Relaxed structures: amorphous Sc0.7Nb0.3O1.8 on 4H-SiC

The learned potential PET-MAD made the insulator by melting and quenching. DFT then relaxed each cell, the stacks only partly.

A periodic stack with two interfaces, and hydrogen caps where the channel is cut (C120H24Nb10O73Sc24Si120), relaxed in r2SCAN:
371
Lattice="9.2284 5.328 0 -9.2284 5.328 0 0 0 43.6832" pbc="T T T"
Si -1.547 2.678 0.044
Si 4.605 2.693 0.027
Si -9.18 5.348 0.025
Si 6.13 5.344 0.046
Si 3.084 5.33 0.054
C -3.081 1.784 0.64
C -0.008 1.782 0.647
C 3.062 1.801 0.594
C 1.546 4.449 0.626
C -7.654 4.457 0.621
C -4.594 4.456 0.606
C -1.513 4.476 0.596
C 7.703 4.466 0.596
C -3.065 7.128 0.574
C 0.02 7.136 0.583
C 3.084 7.117 0.6
C 4.614 4.45 0.665
Si -0.001 1.775 2.523
Si 3.071 1.779 2.503
Si -7.681 4.439 2.512
Si -4.609 4.441 2.499
Si -1.533 4.45 2.499
Si 1.537 4.44 2.516
Si 4.613 4.441 2.539
Si 7.694 4.444 2.507
Si -3.072 7.105 2.494
Si 0.004 7.109 2.493
Si 3.077 7.108 2.503
Si 6.15 7.104 2.52
C -1.538 0.888 3.142
C 1.538 0.888 3.142
C -6.152 3.552 3.142
C -3.076 3.552 3.142
C 0 3.552 3.142
C 3.076 3.552 3.142
C 6.152 3.552 3.142
C -4.614 6.216 3.142
C -1.538 6.216 3.142
C 1.538 6.216 3.142
C 4.614 6.216 3.142
C 0 8.88 3.142
Si -1.538 0.888 5.036
Si 1.538 0.888 5.036
Si -6.152 3.552 5.036
Si -3.076 3.552 5.036
Si 0 3.552 5.036
Si 3.076 3.552 5.036
Si 6.152 3.552 5.036
Si -4.614 6.216 5.036
Si -1.538 6.216 5.036
Si 1.538 6.216 5.036
Si 4.614 6.216 5.036
Si 0 8.88 5.036
C -3.076 1.776 5.666
C 0 1.776 5.666
C 3.076 1.776 5.666
C -7.69 4.44 5.666
C -4.614 4.44 5.666
C -1.538 4.44 5.666
C 1.538 4.44 5.666
C 4.614 4.44 5.666
C 7.69 4.44 5.666
C -3.076 7.104 5.666
C 0 7.104 5.666
C 3.076 7.104 5.666
Si -3.076 1.776 7.554
Si 0 1.776 7.554
Si 3.076 1.776 7.554
Si -7.69 4.44 7.554
Si -4.614 4.44 7.554
Si -1.538 4.44 7.554
Si 1.538 4.44 7.554
Si 4.614 4.44 7.554
Si 7.69 4.44 7.554
Si -3.076 7.104 7.554
Si 0 7.104 7.554
Si 3.076 7.104 7.554
C 0 0 8.178
C -4.614 2.664 8.178
C -1.538 2.664 8.178
C 1.538 2.664 8.178
C 4.614 2.664 8.178
C -6.152 5.328 8.178
C -3.076 5.328 8.178
C 0 5.328 8.178
C 3.076 5.328 8.178
C 6.152 5.328 8.178
C -1.538 7.992 8.178
C 1.538 7.992 8.178
Si 0 0 10.071
Si -4.614 2.664 10.071
Si -1.538 2.664 10.071
Si 1.538 2.664 10.071
Si 4.614 2.664 10.071
Si -6.152 5.328 10.071
Si -3.076 5.328 10.071
Si 0 5.328 10.071
Si 3.076 5.328 10.071
Si 6.152 5.328 10.071
Si -1.538 7.992 10.071
Si 1.538 7.992 10.071
C -3.076 1.776 10.702
C 0 1.776 10.702
C 3.076 1.776 10.702
C -7.69 4.44 10.702
C -4.614 4.44 10.702
C -1.538 4.44 10.702
C 1.538 4.44 10.702
C 4.614 4.44 10.702
C 7.69 4.44 10.702
C -3.076 7.104 10.702
C 0 7.104 10.702
C 3.076 7.104 10.702
H -3.076 1.776 11.772
H 0 1.776 11.772
H 3.076 1.776 11.772
H -7.69 4.44 11.772
H -4.614 4.44 11.772
H -1.538 4.44 11.772
H 1.538 4.44 11.772
H 4.614 4.44 11.772
H 7.69 4.44 11.772
H -3.076 7.104 11.772
H 0 7.104 11.772
H 3.076 7.104 11.772
H -3.076 1.776 15.632
H 0 1.776 15.632
H 3.076 1.776 15.632
H -7.69 4.44 15.632
H -4.614 4.44 15.632
H -1.538 4.44 15.632
H 1.538 4.44 15.632
H 4.614 4.44 15.632
H 7.69 4.44 15.632
H -3.076 7.104 15.632
H 0 7.104 15.632
H 3.076 7.104 15.632
C -3.076 1.776 16.702
C 0 1.776 16.702
C 3.076 1.776 16.702
C -7.69 4.44 16.702
C -4.614 4.44 16.702
C -1.538 4.44 16.702
C 1.538 4.44 16.702
C 4.614 4.44 16.702
C 7.69 4.44 16.702
C -3.076 7.104 16.702
C 0 7.104 16.702
C 3.076 7.104 16.702
Si 0 0 17.333
Si -4.614 2.664 17.333
Si -1.538 2.664 17.333
Si 1.538 2.664 17.333
Si 4.614 2.664 17.333
Si -6.152 5.328 17.333
Si -3.076 5.328 17.333
Si 0 5.328 17.333
Si 3.076 5.328 17.333
Si 6.152 5.328 17.333
Si -1.538 7.992 17.333
Si 1.538 7.992 17.333
C 0 0 19.227
C -4.614 2.664 19.227
C -1.538 2.664 19.227
C 1.538 2.664 19.227
C 4.614 2.664 19.227
C -6.152 5.328 19.227
C -3.076 5.328 19.227
C 0 5.328 19.227
C 3.076 5.328 19.227
C 6.152 5.328 19.227
C -1.538 7.992 19.227
C 1.538 7.992 19.227
Si -3.076 1.776 19.85
Si 0 1.776 19.85
Si 3.076 1.776 19.85
Si -7.69 4.44 19.85
Si -4.614 4.44 19.85
Si -1.538 4.44 19.85
Si 1.538 4.44 19.85
Si 4.614 4.44 19.85
Si 7.69 4.44 19.85
Si -3.076 7.104 19.85
Si 0 7.104 19.85
Si 3.076 7.104 19.85
C -3.076 1.776 21.738
C 0 1.776 21.738
C 3.076 1.776 21.738
C -7.69 4.44 21.738
C -4.614 4.44 21.738
C -1.538 4.44 21.738
C 1.538 4.44 21.738
C 4.614 4.44 21.738
C 7.69 4.44 21.738
C -3.076 7.104 21.738
C 0 7.104 21.738
C 3.076 7.104 21.738
Si -1.538 0.888 22.369
Si 1.538 0.888 22.369
Si -6.152 3.552 22.369
Si -3.076 3.552 22.369
Si 0 3.552 22.369
Si 3.076 3.552 22.369
Si 6.152 3.552 22.369
Si -4.614 6.216 22.369
Si -1.538 6.216 22.369
Si 1.538 6.216 22.369
Si 4.614 6.216 22.369
Si 0 8.88 22.369
C -1.538 0.888 24.262
C 1.538 0.888 24.262
C -6.152 3.552 24.262
C -3.076 3.552 24.262
C 0 3.552 24.262
C 3.076 3.552 24.262
C 6.152 3.552 24.262
C -4.614 6.216 24.262
C -1.538 6.216 24.262
C 1.538 6.216 24.262
C 4.614 6.216 24.262
C 0 8.88 24.262
Si 0.004 1.771 24.896
Si -4.615 4.444 24.903
Si -1.538 4.432 24.904
Si 1.536 4.433 24.901
Si 4.611 4.438 24.909
Si -6.151 7.1 24.896
Si -3.076 7.101 24.896
Si -0.002 7.104 24.904
Si 3.072 7.093 24.916
Si 6.145 7.106 24.898
Si -1.547 9.759 24.883
Si 1.542 9.757 24.883
C 0.004 1.734 26.794
C -4.623 4.447 26.804
C -1.541 4.405 26.803
C 1.522 4.407 26.788
C 4.603 4.425 26.819
C -6.153 7.087 26.788
C -3.082 7.085 26.786
C -0.016 7.092 26.805
C 3.058 7.062 26.828
C 6.123 7.106 26.797
C -1.574 9.741 26.762
C 1.538 9.727 26.753
Si -0.018 10.581 27.336
Si -1.538 2.609 27.413
Si 1.542 2.632 27.423
Si -6.184 5.314 27.41
Si -3.068 5.316 27.428
Si -0.003 5.308 27.412
Si 6.139 5.329 27.396
Si -4.613 7.969 27.415
Si -1.561 7.974 27.426
Si 1.522 7.963 27.441
Si 4.574 8.002 27.418
Si 3.046 5.268 27.478
O 6.196 5.435 29.043
O -0.035 10.404 28.954
O -1.519 2.528 29.057
O 1.636 2.531 29.081
O -4.819 2.833 29.053
O 2.925 5.087 29.113
O -6.341 5.265 29.064
O 0.002 5.301 29.05
O -2.94 5.388 29.072
O -4.587 7.947 29.063
O -1.608 7.985 29.088
O 1.512 7.958 29.106
Sc 1.086 0.87 30.204
Sc -1.433 4.3 30.194
Nb -6.103 3.588 30.342
Sc -3.108 7.088 30.316
Sc 3.15 3.305 30.42
Sc 1.5 5.84 30.525
Sc -0.285 8.845 30.452
Nb 6.703 6.415 30.608
O 1.508 9.74 31.106
O -0.869 0.579 31.192
O -2.724 2.844 31.215
O 3.009 7.308 31.272
O 0.17 4.292 31.45
O 0.276 7.18 31.44
O -5.031 4.529 31.595
O -4.63 7.618 31.619
O -2.277 5.597 31.651
O 1.919 1.9 31.775
O 2.842 4.749 31.789
O 5.571 5.504 31.839
O -2.076 8.32 31.845
Sc -5.748 6.148 32.696
Sc -1.066 6.847 32.73
Sc -3.252 4.067 32.796
Sc 3.836 6.274 32.808
Sc 0.532 3.079 32.945
Sc 5.403 3.585 33.041
O -1.456 3.392 33.668
O -3.763 2.24 33.857
O -4.047 5.474 33.91
O 3.696 2.391 34.009
O 2.686 7.399 34.168
O -0.015 1.412 34.313
O 4.187 4.864 34.307
O 6.99 5.061 34.269
O -0.559 7.975 34.445
Nb -2.009 1.738 34.548
O 1.33 4.147 34.486
O -6.544 5.044 34.572
O -3.236 7.942 34.977
Nb 2.933 3.76 35.211
Nb 3.003 8.627 35.432
Nb -1.705 8.959 35.432
Sc -4.727 6.371 35.524
Sc -8.147 5.886 35.749
O 2.645 1.945 36.149
O -2.116 1.942 36.346
O 1.559 8.867 36.538
O -0.594 10.161 36.526
O -4.952 4.521 36.717
O 3.766 7.381 36.863
O 3.091 4.359 37.038
O 5.995 4.58 37.229
O -4.367 7.157 37.434
O -1.505 7.855 37.361
O 0.637 1.521 37.519
Sc 4.412 5.728 37.742
Sc -1.135 0.921 37.892
Sc 2.402 2.367 38.206
Sc 0.407 8.288 38.203
Nb -3.149 8.197 38.26
Nb -5.092 3.515 38.357
O -3.829 2.259 38.919
O 2.445 8.472 39.274
O 1.216 3.536 39.411
O -6.605 6.112 39.539
O -0.103 9.686 39.477
O 4.048 3.042 39.593
O -4.34 4.663 39.648
O 0.285 6.801 39.577
O 6.139 4.476 39.724
O 3.561 5.676 39.663
O -2.878 7.082 39.783
O -0.943 1.538 39.891
O -1.4 4.302 40.051
Nb -0.058 3.047 40.605
Sc -4.849 6.45 40.608
Sc -7.504 4.702 40.662
Sc 1.908 6.546 40.698
Sc -3.153 3.369 40.782
Nb 4.5 4.444 40.796
Sc -1.328 6.239 40.753
Sc 7.794 4.671 40.97
O -4.514 2.678 42.025
O 1.254 2.695 42.042
O 4.542 2.794 42.045
O -6.084 5.404 42.02
O -3.06 5.364 41.971
O 0.196 5.435 41.988
O -1.453 8.1 41.974
O 1.663 8.1 41.976
O -1.606 2.716 42.103
O 6.021 5.224 42.069
O -9.078 5.287 42.057
O 3.131 5.273 42.071
Si -4.599 2.677 43.643
Si -3.065 5.343 43.632
Si 0.05 5.359 43.647
Si -1.514 8.025 43.628
Si 1.569 8.029 43.636
Si 1.493 2.68 43.664
Si -6.12 5.351 43.667
